MgCd3HgO5 (P1)

MgCd3HgO5 was built from MgCd4O5 (I-4; itself a constructed crystal) by replacing 25% of the Cd by Hg in an ordered pattern.

How was it computed?
r2SCAN: meta-GGA DFT (our DFT code), gave the structure
HSE06: hybrid DFT (our DFT code), relaxed for itself
PBEsol: plane-wave DFT (our DFT code), relaxed for itself

Computing times, on virtual CPUs of a shared AMD EPYC server
Method | k-points | One run
r2SCAN (our DFT code) | 5×5×5 | 1.9 min on 1 CPU
PBEsol (our DFT code) | 5×5×5 | 65 s on 1 CPU
r2SCAN+rVV10 (our DFT code) | 5×5×5 | 83 s on 1 CPU
HSE06 (our DFT code) | 3×3×3 | 70 s on 1 CPU
HSE06 (VASP) | 3×3×3 | not given
One run is the wall time to compute the 10-atom cell from scratch, at fixed geometry with those k-points, plus any analysis of its bands, orbitals and charges, which differs between methods. Semilocal runs correct the energies, forces and stresses of HSE06 (our DFT code) for a coarse k-mesh, and a single run's time leaves them out.

Spin-orbit coupling is left out of the properties listed below, though the crystal holds Hg. The HSE06 k-mesh is coarse, which can put its gap about 0.1 eV off.

Where are the atoms?
data_MgCd3HgO5
_symmetry_space_group_name_H-M 'P1'
_symmetry_Int_Tables_number 1
_cell_length_a 5.017
_cell_length_b 6.076
_cell_length_c 6.122
_cell_angle_alpha 80.04
_cell_angle_beta 65.85
_cell_angle_gamma 65.69
loop_
_atom_site_label
_atom_site_fract_x
_atom_site_fract_y
_atom_site_fract_z
O1 0.2622 0.4942 0.4969
O2 0.0442 0.2746 0.096
O3 0.6782 0.9073 0.2672
O4 0.4038 0.7212 0.9133
O5 0.8655 0.1042 0.727
Mg1 0.0005 0.0014 0.0008
Hg1 0.7881 0.8088 0.6031
Cd1 0.3972 0.3956 0.8084
Cd2 0.2014 0.1928 0.3972
Cd3 0.609 0.5998 0.1902

What does the calculation predict?
Band gap (eV): r2SCAN gives 0.24, HSE06 gives 1.15, PBEsol gives 0.00
Formation energy (eV/atom): r2SCAN gives −1.310, HSE06 gives −1.166, PBEsol gives −1.173
Volume per atom (Å³): r2SCAN gives 15.52, HSE06 gives 15.52, PBEsol gives 15.40
Bulk modulus (GPa): PBEsol gives 105
Harmonic-mean electron mass (m_e): HSE06 gives 0.193
Harmonic-mean hole mass (m_e): HSE06 gives 0.65

The r2SCAN gap is so narrow that the bands may be crossed or inverted.

What is known of its stability?
At 0 K, r2SCAN finds no imaginary vibration at the zone centre.